Relaxed structures: Pnma NaMgF3(010) on P-62m CaP(10-10)

3 cells of NaMgF3(010) on 2 of CaP(10-10), with [100] along [0001]; the film is strained by +4.8% and −3.5% in the plane and −0.1% along its normal. The learned potential PET-MAD placed the film on the substrate, for up to three pairs of terminations. DFT then relaxed up to 6 Å on each side of the interface, with the rest of the substrate held and the rest of the film rigid, and the same atoms of each slab alone.

The interface (48 Ca, 90 F, 30 Mg, 30 Na and 48 P atoms), relaxed in r2SCAN+rVV10:
246
Lattice="5.7042 0 0 0 15.2519 0 0 0 57.6" pbc="T T F"
Ca 2.852 5.466 6.898
P 1.105 7.566 6.932
P 4.591 7.575 6.931
Ca 2.852 13.092 6.898
P 1.105 15.192 6.932
P 4.591 15.201 6.931
Ca 0.001 2.434 7.174
Ca 0.001 10.06 7.174
P 1.726 3.79 9.018
P 3.979 3.786 9.015
P 1.726 11.416 9.018
P 3.979 11.412 9.015
Ca 2.852 1.046 9.066
Ca 5.702 6.144 9.134
Ca 2.852 8.672 9.066
Ca 5.702 13.77 9.134
Ca 0 2.622 11.128
Ca 0 10.248 11.128
P 1.147 0 11.278
P 4.557 0 11.278
P 1.147 7.626 11.278
P 4.557 7.626 11.278
Ca 2.852 5.176 11.438
Ca 2.852 12.802 11.438
Ca 2.852 1.363 13.32
Ca 2.852 8.989 13.32
P 1.147 3.813 13.48
P 4.557 3.813 13.48
P 1.147 11.439 13.48
P 4.557 11.439 13.48
Ca 0 6.451 13.647
Ca 0 14.077 13.647
P 1.734 0 15.681
P 3.97 0 15.681
Ca 0 2.349 15.681
Ca 2.852 4.9 15.681
P 1.734 7.626 15.681
P 3.97 7.626 15.681
Ca 0 9.975 15.681
Ca 2.852 12.526 15.681
Ca 0 6.451 17.716
Ca 0 14.077 17.716
P 1.147 3.813 17.883
P 4.557 3.813 17.883
P 1.147 11.439 17.883
P 4.557 11.439 17.883
Ca 2.852 1.363 18.042
Ca 2.852 8.989 18.042
Ca 2.852 5.176 19.924
Ca 2.852 12.802 19.924
P 1.147 0 20.084
P 4.557 0 20.084
P 1.147 7.626 20.084
P 4.557 7.626 20.084
Ca 0 2.638 20.251
Ca 0 10.264 20.251
Ca 2.852 1.087 22.285
P 1.734 3.813 22.285
P 3.97 3.813 22.285
Ca 0 6.162 22.285
Ca 2.852 8.713 22.285
P 1.734 11.439 22.285
P 3.97 11.439 22.285
Ca 0 13.788 22.285
Ca 0 2.638 24.32
Ca 0 10.264 24.32
P 1.147 0 24.487
P 4.557 0 24.487
P 1.147 7.626 24.487
P 4.557 7.626 24.487
Ca 2.852 5.176 24.646
Ca 2.852 12.802 24.646
Ca 2.853 1.351 26.532
Ca 2.85 9.017 26.492
P 1.147 3.813 26.675
P 4.546 3.803 26.669
P 1.153 11.452 26.681
P 4.55 11.462 26.683
Ca 5.689 6.438 26.819
Ca 0.009 14.081 26.863
P 1.722 7.632 28.757
Ca 0.024 2.374 28.876
Ca 2.867 4.913 28.869
P 3.958 7.658 28.892
Ca 5.659 10.012 28.865
P 3.985 15.236 28.86
P 1.733 0.017 28.968
Ca 2.83 12.532 28.951
Ca 0.083 6.434 30.756
P 4.586 3.99 31
Ca 2.642 9.149 31.046
Ca 5.677 14.045 30.994
Ca 3.027 1.574 31.086
P 1.154 3.771 31.08
P 4.523 11.315 31.146
P 1.083 11.496 31.07
F 4.721 0.511 32.133
F 0.983 7.898 32.145
F 2.318 14.067 32.981
F 2.965 9.002 33.318
F 2.539 1.27 33.542
Mg 1.384 2.872 33.52
F 5.35 13.647 33.462
Mg 4.447 4.749 33.604
Mg 4.261 10.45 33.602
Mg 1.358 12.5 33.563
Mg 3.877 14.921 33.587
Mg 1.838 7.373 33.747
F 5.226 2.937 33.839
F 3.515 6.51 33.815
F 2.708 4.072 34.004
F 0.479 5.936 33.963
F 0.246 11.062 34.3
F 3.017 11.719 34.314
Na 4.758 7.342 35.516
F 1.335 8.01 35.513
F 4.007 14.92 35.509
Na 1.684 0.196 35.569
F 1.293 2.698 35.615
F 4.18 9.58 35.555
Na 1.876 10.216 35.646
Na 4.718 12.638 35.642
F 1.26 13.259 35.582
F 4.45 4.748 35.661
Na 1.78 5.001 35.747
Na 4.559 2.533 35.823
F 3.186 6.638 37.103
F 0.343 11.117 37.137
F 3.191 11.709 37.127
F 0.251 0.921 37.161
F 3.138 1.519 37.193
F 0.389 6.047 37.212
Mg 1.439 2.475 37.525
Mg 4.356 5.111 37.523
Mg 1.495 7.617 37.494
Mg 4.348 10.133 37.455
Mg 1.474 12.685 37.462
Mg 4.269 15.211 37.509
F 2.634 4.065 37.804
F 5.425 13.652 37.831
F 5.479 3.499 37.904
F 5.506 8.584 37.877
F 2.63 9.17 37.859
F 2.601 14.243 37.893
F 4.495 0.475 39.399
F 1.652 2.026 39.4
Na 3.939 2.63 39.399
Na 1.095 4.953 39.399
F 4.495 5.559 39.399
F 1.652 7.11 39.4
Na 3.939 7.714 39.399
Na 1.095 10.037 39.399
F 4.495 10.643 39.399
F 1.652 12.194 39.4
Na 3.939 12.798 39.399
Na 1.095 15.121 39.399
F 5.472 3.503 40.897
F 2.618 4.075 40.904
F 5.472 8.587 40.897
F 2.618 9.159 40.904
F 5.472 13.671 40.897
F 2.618 14.243 40.904
Mg 1.462 2.517 41.285
Mg 4.315 5.059 41.285
Mg 1.462 7.601 41.285
Mg 4.315 10.143 41.285
Mg 1.462 12.685 41.285
Mg 4.315 15.227 41.285
F 0.307 0.96 41.666
F 3.158 1.532 41.672
F 0.307 6.044 41.666
F 3.158 6.616 41.672
F 0.307 11.128 41.666
F 3.158 11.7 41.672
Na 1.827 0.081 43.169
Na 4.689 2.405 43.171
F 1.271 3.008 43.17
F 4.135 4.562 43.17
Na 1.827 5.164 43.169
Na 4.689 7.489 43.171
F 1.271 8.092 43.17
F 4.135 9.646 43.17
Na 1.827 10.248 43.169
Na 4.689 12.573 43.171
F 1.271 13.176 43.17
F 4.135 14.73 43.17
F 0.307 0.96 44.674
F 3.157 1.532 44.668
F 0.307 6.044 44.674
F 3.157 6.617 44.668
F 0.307 11.128 44.674
F 3.157 11.7 44.668
Mg 1.461 2.518 45.056
Mg 4.313 5.061 45.055
Mg 1.461 7.602 45.056
Mg 4.313 10.145 45.055
Mg 1.461 12.686 45.056
Mg 4.313 15.228 45.055
F 5.471 3.503 45.444
F 2.617 4.076 45.437
F 5.471 8.587 45.444
F 2.617 9.16 45.437
F 5.471 13.671 45.444
F 2.617 14.244 45.437
Na 3.926 2.636 46.936
Na 1.076 4.946 46.931
Na 3.926 7.72 46.936
Na 1.076 10.03 46.931
Na 3.926 12.804 46.936
Na 1.076 15.114 46.931
F 4.497 0.471 46.953
F 1.646 2.027 46.955
F 4.497 5.555 46.953
F 1.646 7.111 46.955
F 4.497 10.639 46.953
F 1.646 12.195 46.955
F 5.453 3.483 48.463
F 2.601 4.099 48.461
F 5.453 8.567 48.463
F 2.601 9.183 48.461
F 5.453 13.651 48.463
F 2.601 14.267 48.461
Mg 1.468 2.512 48.854
Mg 4.321 5.071 48.854
Mg 1.468 7.596 48.854
Mg 4.321 10.155 48.854
Mg 1.468 12.68 48.854
Mg 4.321 15.239 48.854
F 0.327 0.936 49.221
F 3.179 1.562 49.222
F 0.327 6.02 49.221
F 3.179 6.646 49.222
F 0.327 11.104 49.221
F 3.179 11.73 49.222
Na 4.747 2.535 50.573
Na 1.894 5.05 50.572
Na 4.747 7.619 50.573
Na 1.894 10.134 50.572
Na 4.747 12.703 50.573
Na 1.894 15.218 50.572
F 1.259 2.928 50.743
F 4.109 4.656 50.744
F 1.259 8.012 50.743
F 4.109 9.74 50.744
F 1.259 13.096 50.743
F 4.109 14.824 50.744

The strained slab of Pnma NaMgF3(010) alone (90 F, 30 Mg and 30 Na atoms), relaxed in r2SCAN+rVV10:
150
Lattice="5.7042 0 0 0 15.2519 0 0 0 30.72" pbc="T T F"
F 5.585 3.62 6.627
F 2.734 4.014 6.628
F 5.585 8.702 6.626
F 2.734 9.099 6.63
F 5.585 13.785 6.632
F 2.733 14.182 6.629
Mg 1.486 2.634 7.096
Mg 4.339 5 7.096
Mg 1.487 7.718 7.096
Mg 4.34 10.084 7.097
Mg 1.488 12.801 7.098
Mg 4.339 15.168 7.097
F 0.216 1.105 7.376
F 3.069 1.446 7.377
F 0.217 6.189 7.377
F 3.069 6.53 7.376
F 0.219 11.271 7.378
F 3.072 11.614 7.378
Na 1.807 0.157 8.9
Na 4.659 2.393 8.902
Na 1.806 5.241 8.9
Na 4.659 7.476 8.901
Na 1.809 10.323 8.903
Na 4.661 12.563 8.9
F 1.291 3.067 8.979
F 4.145 4.568 8.979
F 1.291 8.149 8.979
F 4.146 9.65 8.979
F 1.293 13.235 8.98
F 4.144 14.736 8.979
F 3.145 1.55 10.449
F 3.145 6.634 10.449
F 3.146 11.718 10.449
F 0.294 0.999 10.451
F 0.294 6.083 10.452
F 0.295 11.167 10.452
Mg 4.309 -0.001 10.869
Mg 1.457 2.551 10.868
Mg 4.309 5.083 10.869
Mg 1.457 7.635 10.869
Mg 4.31 10.167 10.869
Mg 1.458 12.719 10.869
F 5.478 3.539 11.272
F 2.625 4.095 11.271
F 5.478 8.623 11.273
F 2.626 9.179 11.27
F 5.478 13.707 11.272
F 2.626 14.263 11.272
F 4.491 0.5 12.764
F 1.649 2.051 12.764
Na 3.936 2.655 12.763
Na 1.091 4.979 12.764
F 4.491 5.584 12.764
F 1.649 7.135 12.764
Na 3.936 7.739 12.763
Na 1.091 10.063 12.764
F 4.491 10.668 12.764
F 1.649 12.219 12.764
Na 3.936 12.823 12.763
Na 1.091 15.147 12.764
F 5.468 3.528 14.261
F 2.614 4.1 14.268
F 5.468 8.612 14.261
F 2.614 9.184 14.268
F 5.468 13.696 14.261
F 2.614 14.268 14.268
Mg 4.311 0.001 14.649
Mg 1.459 2.542 14.649
Mg 4.311 5.085 14.649
Mg 1.459 7.626 14.649
Mg 4.311 10.169 14.649
Mg 1.459 12.71 14.649
F 0.303 0.985 15.03
F 3.154 1.558 15.037
F 0.303 6.069 15.03
F 3.154 6.641 15.037
F 0.303 11.153 15.03
F 3.154 11.726 15.037
Na 1.823 0.106 16.534
Na 4.685 2.43 16.535
F 1.268 3.033 16.534
F 4.131 4.588 16.535
Na 1.823 5.19 16.534
Na 4.685 7.514 16.535
F 1.268 8.117 16.534
F 4.131 9.672 16.535
Na 1.823 10.274 16.534
Na 4.685 12.598 16.535
F 1.268 13.201 16.534
F 4.131 14.756 16.535
F 0.303 0.986 18.039
F 3.153 1.558 18.033
F 0.303 6.069 18.039
F 3.153 6.642 18.033
F 0.303 11.153 18.039
F 3.153 11.726 18.033
Mg 4.31 0.002 18.42
Mg 1.457 2.543 18.42
Mg 4.31 5.086 18.42
Mg 1.457 7.627 18.42
Mg 4.31 10.17 18.42
Mg 1.457 12.711 18.42
F 5.468 3.528 18.808
F 2.614 4.101 18.801
F 5.468 8.612 18.808
F 2.614 9.185 18.801
F 5.468 13.696 18.808
F 2.614 14.269 18.801
F 4.494 0.497 20.317
F 1.643 2.053 20.319
Na 3.922 2.661 20.301
Na 1.072 4.971 20.296
F 4.494 5.581 20.317
F 1.643 7.136 20.319
Na 3.922 7.745 20.301
Na 1.072 10.055 20.296
F 4.494 10.665 20.317
F 1.643 12.22 20.319
Na 3.922 12.829 20.301
Na 1.072 15.139 20.296
F 5.45 3.509 21.828
F 2.598 4.125 21.826
F 5.45 8.593 21.828
F 2.598 9.209 21.826
F 5.45 13.677 21.828
F 2.598 14.292 21.826
Mg 4.317 0.013 22.218
Mg 1.464 2.537 22.219
Mg 4.317 5.097 22.218
Mg 1.464 7.621 22.219
Mg 4.317 10.181 22.218
Mg 1.464 12.705 22.219
F 0.324 0.962 22.586
F 3.175 1.587 22.587
F 0.324 6.046 22.586
F 3.175 6.671 22.587
F 0.324 11.13 22.586
F 3.175 11.755 22.587
Na 4.744 2.56 23.938
Na 1.89 5.075 23.936
Na 4.744 7.644 23.938
Na 1.89 10.159 23.936
Na 4.744 12.728 23.938
Na 1.89 15.243 23.936
F 1.255 2.954 24.108
F 4.106 4.681 24.108
F 1.255 8.037 24.108
F 4.106 9.765 24.108
F 1.255 13.121 24.108
F 4.106 14.849 24.108

The interface (48 Ca, 90 F, 30 Mg, 30 Na and 48 P atoms), relaxed in r2SCAN+rVV10:
246
Lattice="5.7042 0 0 0 15.2519 0 0 0 57.6" pbc="T T F"
Ca 2.852 5.466 6.763
P 1.105 7.566 6.798
P 4.591 7.575 6.796
Ca 2.852 13.092 6.763
P 1.105 15.192 6.798
P 4.591 15.201 6.796
Ca 0.001 2.434 7.039
Ca 0.001 10.06 7.039
Ca 2.852 1.046 8.931
P 1.726 3.79 8.884
P 3.979 3.786 8.88
Ca 2.852 8.672 8.931
P 1.726 11.416 8.884
P 3.979 11.412 8.88
Ca 5.702 6.144 9
Ca 5.702 13.77 9
Ca 0 2.622 10.994
Ca 0 10.248 10.994
P 1.147 0 11.144
P 4.557 0 11.144
P 1.147 7.626 11.144
P 4.557 7.626 11.144
Ca 2.852 5.176 11.303
Ca 2.852 12.802 11.303
Ca 2.852 1.363 13.186
Ca 2.852 8.989 13.186
P 1.147 3.813 13.345
P 4.557 3.813 13.345
P 1.147 11.439 13.345
P 4.557 11.439 13.345
Ca 0 6.451 13.512
Ca 0 14.077 13.512
P 1.734 0 15.547
P 3.97 0 15.547
Ca 0 2.349 15.547
Ca 2.852 4.9 15.547
P 1.734 7.626 15.547
P 3.97 7.626 15.547
Ca 0 9.975 15.547
Ca 2.852 12.526 15.547
Ca 0 6.451 17.581
Ca 0 14.077 17.581
P 1.147 3.813 17.748
P 4.557 3.813 17.748
P 1.147 11.439 17.748
P 4.557 11.439 17.748
Ca 2.852 1.363 17.907
Ca 2.852 8.989 17.907
Ca 2.852 5.176 19.79
Ca 2.852 12.802 19.79
P 1.147 0 19.949
P 4.557 0 19.949
P 1.147 7.626 19.949
P 4.557 7.626 19.949
Ca 0 2.638 20.116
Ca 0 10.264 20.116
Ca 2.852 1.087 22.151
P 1.734 3.813 22.151
P 3.97 3.813 22.151
Ca 0 6.162 22.151
Ca 2.852 8.713 22.151
P 1.734 11.439 22.151
P 3.97 11.439 22.151
Ca 0 13.788 22.151
Ca 0 2.638 24.185
Ca 0 10.264 24.185
P 1.147 0 24.352
P 4.557 0 24.352
P 1.147 7.626 24.352
P 4.557 7.626 24.352
Ca 2.852 5.176 24.512
Ca 2.852 12.802 24.512
Ca 2.859 1.358 26.403
Ca 2.855 8.997 26.405
P 1.166 3.818 26.509
P 4.564 3.818 26.516
P 1.154 11.453 26.518
P 4.55 11.45 26.516
Ca 0.01 6.445 26.718
Ca 0.002 14.073 26.737
Ca 0.024 2.376 28.689
Ca 2.881 4.896 28.718
Ca 0.003 10.012 28.705
P 1.738 0.021 28.836
P 3.984 0.024 28.83
P 1.731 7.608 28.797
P 3.991 7.599 28.804
Ca 2.85 12.514 28.778
P 1.2 3.876 30.821
Ca 0.004 6.314 30.816
Ca 0.003 14.006 30.768
P 4.638 3.79 30.87
Ca 2.857 9.161 30.915
P 1.131 11.405 30.885
P 4.558 11.444 30.851
Ca 2.871 1.702 30.973
Na 3.169 5.133 33.033
F 2.744 8.017 32.99
F 5.603 15.146 32.97
F 5.507 6.279 33.101
F 2.646 1.689 33.211
Na 0.316 2.594 33.225
Na 0.481 8.381 33.516
Na 3.341 10.659 33.523
Na 0.494 12.589 33.533
F 2.718 12.712 33.595
Na 3.367 14.861 33.557
F 5.542 10.545 33.654
F 1.661 4.199 34.536
F 4.515 3.733 34.554
Mg 0.012 5.313 34.935
Mg 2.869 2.651 35.005
F 1.851 9.462 35.043
Mg 2.94 7.847 35.14
F 4.689 8.68 35.131
F 4.705 13.736 35.054
F 1.844 14.519 35.131
Mg 0.096 0.078 35.194
F 4.128 1.143 35.407
F 1.107 1.762 35.423
F 3.964 6.176 35.375
F 1.255 6.803 35.374
Mg 0.043 10.319 35.488
Mg 2.897 12.875 35.468
F 4.037 11.299 35.827
F 1.193 11.906 35.816
F 3.046 3.113 37.012
F 0.199 4.846 36.999
Na 2.53 5.383 37.039
Na 2.536 0.365 37.117
Na 5.389 2.604 37.064
Na 5.385 7.557 37.092
F 3.049 8.13 37.128
F 0.214 15.029 37.147
Na 2.543 10.312 37.227
Na 5.386 12.857 37.239
F 0.288 9.71 37.261
F 3.135 13.477 37.255
F 4.061 1.142 38.661
F 1.207 1.714 38.669
F 4.061 6.226 38.661
F 1.207 6.798 38.669
F 4.061 11.31 38.661
F 1.207 11.882 38.669
Mg 0.052 0.156 39.05
Mg 2.904 2.699 39.05
Mg 0.052 5.24 39.05
Mg 2.904 7.783 39.05
Mg 0.052 10.324 39.05
Mg 2.904 12.867 39.05
F 4.601 3.683 39.431
F 1.747 4.255 39.437
F 4.601 8.767 39.431
F 1.747 9.339 39.437
F 4.601 13.851 39.431
F 1.747 14.423 39.437
Na 3.278 0.044 40.936
F 5.565 0.647 40.935
F 2.724 2.202 40.935
Na 0.416 2.804 40.934
Na 3.278 5.128 40.936
F 5.565 5.731 40.935
F 2.724 7.286 40.935
Na 0.416 7.888 40.934
Na 3.278 10.212 40.936
F 5.565 10.815 40.935
F 2.724 12.37 40.935
Na 0.416 12.972 40.934
F 4.601 3.683 42.439
F 1.746 4.256 42.433
F 4.601 8.768 42.439
F 1.746 9.34 42.433
F 4.601 13.851 42.439
F 1.746 14.424 42.433
Mg 0.05 0.157 42.821
Mg 2.903 2.7 42.82
Mg 0.05 5.241 42.821
Mg 2.903 7.784 42.82
Mg 0.05 10.325 42.821
Mg 2.903 12.868 42.82
F 4.061 1.142 43.209
F 1.206 1.715 43.202
F 4.061 6.226 43.209
F 1.206 6.799 43.202
F 4.061 11.31 43.209
F 1.206 11.883 43.202
Na 2.529 0.269 44.705
Na 5.389 2.593 44.706
F 3.084 3.198 44.706
F 0.242 4.749 44.706
Na 2.529 5.353 44.705
Na 5.389 7.677 44.706
F 3.084 8.282 44.706
F 0.242 9.833 44.706
Na 2.529 10.437 44.705
Na 5.389 12.761 44.706
F 3.084 13.366 44.706
F 0.242 14.917 44.706
F 4.072 1.152 46.202
F 1.22 1.709 46.202
F 4.072 6.236 46.202
F 1.22 6.793 46.202
F 4.072 11.32 46.202
F 1.22 11.877 46.202
Mg 0.052 0.164 46.598
Mg 2.905 2.698 46.598
Mg 0.052 5.247 46.598
Mg 2.905 7.782 46.598
Mg 0.052 10.332 46.598
Mg 2.905 12.866 46.598
F 4.59 3.699 47.012
F 1.739 4.247 47.014
F 4.59 8.783 47.012
F 1.739 9.331 47.014
F 4.59 13.867 47.012
F 1.739 14.415 47.014
F 5.588 0.678 48.489
F 2.738 2.184 48.49
F 5.588 5.762 48.489
F 2.738 7.268 48.49
F 5.588 10.846 48.489
F 2.738 12.352 48.49
Na 3.259 0.013 48.554
Na 0.407 2.851 48.554
Na 3.259 5.097 48.554
Na 0.407 7.935 48.554
Na 3.259 10.181 48.554
Na 0.407 13.019 48.554
F 4.513 3.803 50.103
F 1.662 4.144 50.106
F 4.513 8.887 50.103
F 1.662 9.228 50.106
F 4.513 13.971 50.103
F 1.662 14.312 50.106
Mg 0.079 0.248 50.368
Mg 2.931 2.615 50.368
Mg 0.079 5.332 50.368
Mg 2.931 7.699 50.368
Mg 0.079 10.416 50.368
Mg 2.931 12.783 50.368
F 4.181 1.238 50.845
F 1.33 1.626 50.847
F 4.181 6.322 50.845
F 1.33 6.71 50.847
F 4.181 11.406 50.845
F 1.33 11.794 50.847

The strained slab of Pnma NaMgF3(010) alone (90 F, 30 Mg and 30 Na atoms), relaxed in r2SCAN+rVV10:
150
Lattice="5.7042 0 0 0 15.2519 0 0 0 30.72" pbc="T T F"
F 5.59 0.572 6.618
F 2.736 2.285 6.618
F 5.588 5.663 6.617
F 2.735 7.371 6.618
F 5.587 10.754 6.618
F 2.737 12.464 6.618
Na 3.379 0.175 6.776
Na 0.526 2.684 6.779
Na 3.379 5.263 6.776
Na 0.527 7.771 6.778
Na 3.378 10.353 6.777
Na 0.527 12.863 6.777
F 4.669 3.658 8.14
F 1.818 4.293 8.139
F 4.669 8.744 8.138
F 1.817 9.378 8.137
F 4.671 13.825 8.146
F 1.819 14.464 8.145
Mg 0.101 0.156 8.503
Mg 2.953 2.711 8.501
Mg 0.101 5.24 8.501
Mg 2.953 7.796 8.5
Mg 0.101 10.326 8.5
Mg 2.953 12.88 8.503
F 4.086 1.127 8.903
F 1.232 1.742 8.904
F 4.086 6.212 8.903
F 1.233 6.825 8.904
F 4.084 11.294 8.903
F 1.234 11.909 8.904
Na 2.561 0.276 10.419
Na 5.411 2.591 10.422
F 3.131 3.196 10.407
F 0.282 4.754 10.407
Na 2.559 5.359 10.418
Na 5.41 7.676 10.423
F 3.131 8.281 10.407
F 0.281 9.839 10.406
Na 2.559 10.444 10.42
Na 5.411 12.759 10.421
F 3.131 13.364 10.409
F 0.282 14.922 10.408
F 4.103 1.147 11.918
F 1.249 1.719 11.925
F 4.103 6.231 11.918
F 1.249 6.803 11.925
F 4.103 11.315 11.918
F 1.249 11.887 11.925
Mg 0.094 0.161 12.306
Mg 2.946 2.704 12.306
Mg 0.094 5.245 12.306
Mg 2.946 7.788 12.306
Mg 0.094 10.329 12.306
Mg 2.946 12.872 12.306
F 4.642 3.688 12.687
F 1.789 4.26 12.694
F 4.642 8.772 12.687
F 1.789 9.344 12.694
F 4.642 13.856 12.687
F 1.789 14.428 12.694
Na 3.32 0.049 14.192
F 5.607 0.652 14.191
F 2.766 2.207 14.192
Na 0.458 2.809 14.191
Na 3.32 5.133 14.192
F 5.607 5.736 14.191
F 2.766 7.29 14.192
Na 0.458 7.893 14.191
Na 3.32 10.217 14.192
F 5.607 10.82 14.191
F 2.766 12.374 14.192
Na 0.458 12.977 14.191
F 4.642 3.688 15.696
F 1.788 4.261 15.69
F 4.642 8.772 15.696
F 1.788 9.345 15.69
F 4.642 13.856 15.696
F 1.788 14.429 15.69
Mg 0.092 0.162 16.077
Mg 2.945 2.705 16.077
Mg 0.092 5.246 16.077
Mg 2.945 7.789 16.077
Mg 0.092 10.33 16.077
Mg 2.945 12.873 16.077
F 4.102 1.147 16.465
F 1.248 1.72 16.458
F 4.102 6.231 16.465
F 1.248 6.804 16.458
F 4.102 11.315 16.465
F 1.248 11.888 16.458
Na 2.571 0.274 17.961
Na 5.431 2.598 17.962
F 3.126 3.203 17.962
F 0.284 4.754 17.962
Na 2.571 5.358 17.961
Na 5.431 7.682 17.962
F 3.126 8.287 17.962
F 0.284 9.838 17.962
Na 2.571 10.442 17.961
Na 5.431 12.765 17.962
F 3.126 13.371 17.962
F 0.284 14.922 17.962
F 4.114 1.157 19.459
F 1.262 1.714 19.459
F 4.114 6.241 19.459
F 1.262 6.798 19.459
F 4.114 11.325 19.459
F 1.262 11.882 19.459
Mg 0.094 0.168 19.855
Mg 2.947 2.703 19.854
Mg 0.094 5.252 19.855
Mg 2.947 7.787 19.854
Mg 0.094 10.336 19.855
Mg 2.947 12.871 19.854
F 4.632 3.703 20.268
F 1.78 4.252 20.271
F 4.632 8.787 20.268
F 1.78 9.336 20.271
F 4.632 13.871 20.268
F 1.78 14.42 20.271
F 5.63 0.683 21.745
F 2.78 2.188 21.747
F 5.63 5.767 21.745
F 2.78 7.272 21.747
F 5.63 10.851 21.745
F 2.78 12.356 21.747
Na 3.301 0.018 21.81
Na 0.449 2.856 21.81
Na 3.301 5.102 21.81
Na 0.449 7.94 21.81
Na 3.301 10.186 21.81
Na 0.449 13.023 21.81
F 4.555 3.808 23.36
F 1.704 4.149 23.363
F 4.555 8.892 23.36
F 1.704 9.233 23.363
F 4.555 13.976 23.36
F 1.704 14.317 23.363
Mg 0.121 0.253 23.625
Mg 2.972 2.62 23.624
Mg 0.121 5.337 23.625
Mg 2.972 7.704 23.624
Mg 0.121 10.421 23.625
Mg 2.972 12.788 23.624
F 4.223 1.243 24.101
F 1.372 1.631 24.103
F 4.223 6.327 24.101
F 1.372 6.714 24.103
F 4.223 11.411 24.101
F 1.372 11.799 24.103
